Relaxed point defects in La2ZnO4 (Pnma)

Each is one defect in a periodic cell, named by the atoms that it adds and removes. Nearby atoms may have rearranged, and its site needn't be the most stable one. Unless it was free, the lattice is the bulk crystal's, which may come from another functional.

One interstitial O atom (La24O49Zn12), relaxed in r2SCAN with the lattice free:
85
Lattice="-0.0175 0 11.0316 11.3809 0 -0.0179 11.3634 11.5143 11.0137" pbc="T T T"
O 5.894 0.956 1.163
La 0.989 0.956 1.956
O 8.148 2.874 2.861
La 6.771 0.956 3.38
O 5.263 2.882 3.581
Zn 3.467 2.872 4.166
O 11.561 0.956 4.251
La 10.079 2.878 4.454
O 8.571 0.956 5.083
O 8.569 4.796 5.1
O 14.176 2.904 5.858
La 1.283 0.956 6.395
La 12.638 4.785 6.542
O 11.189 2.834 6.699
O 11.148 6.714 6.702
Zn 7.883 0.956 6.788
Zn 7.877 4.795 6.803
O 6.093 0.956 7.391
O 6.085 4.81 7.402
La 4.611 2.898 7.564
La 15.946 6.714 7.617
O 3.187 0.956 8.007
O 14.569 4.774 8.134
O 8.899 0.956 8.374
O 8.88 4.777 8.399
O 8.88 8.651 8.399
La 10.269 6.714 8.911
La 10.266 2.869 8.952
O 11.763 4.791 9.128
O 11.763 8.637 9.128
O 11.99 0.957 9.188
Zn 2.534 0.956 9.695
Zn 13.552 4.786 9.725
Zn 13.552 8.641 9.725
O 5.427 2.861 9.811
O 16.827 6.714 9.824
La 6.946 0.956 9.985
La 6.939 4.795 9.992
La 18.32 8.633 9.974
O 11.157 0.957 10.423
O 8.419 2.894 10.62
O 8.456 6.714 10.611
O 19.8 10.533 10.602
O 2.902 0.956 11.446
O 14.249 4.802 11.426
O 14.249 8.626 11.426
La 15.753 6.714 12.044
La 15.769 10.543 12.05
La 4.388 2.884 12.068
O 5.872 4.798 12.202
O 17.253 8.629 12.184
Zn 9.16 2.887 12.301
Zn 9.174 6.714 12.307
Zn 20.541 10.54 12.283
O 10.952 6.714 12.926
O 10.904 2.937 12.998
O 10.904 10.491 12.998
La 12.449 4.797 13.151
La 12.449 8.63 13.151
O 13.814 2.842 13.598
O 13.814 10.585 13.598
O 13.848 6.714 13.669
O 8.154 6.714 13.895
O 19.511 10.553 13.875
La 6.758 4.797 14.418
La 18.139 8.63 14.4
O 16.641 6.714 14.623
O 16.626 10.546 14.595
Zn 14.831 10.555 15.18
Zn 14.867 6.714 15.258
O 11.561 4.802 15.37
O 11.561 8.626 15.37
La 10.068 6.714 15.51
La 21.442 10.549 15.468
O 8.552 8.632 16.132
O 14.14 6.714 16.949
O 14.158 10.523 16.89
La 12.621 8.642 17.573
O 11.171 10.593 17.73
Zn 19.24 8.633 17.817
O 17.449 8.617 18.416
La 15.975 10.529 18.577
O 14.552 8.653 19.166
La 21.629 10.558 19.965
O 16.79 10.566 20.824
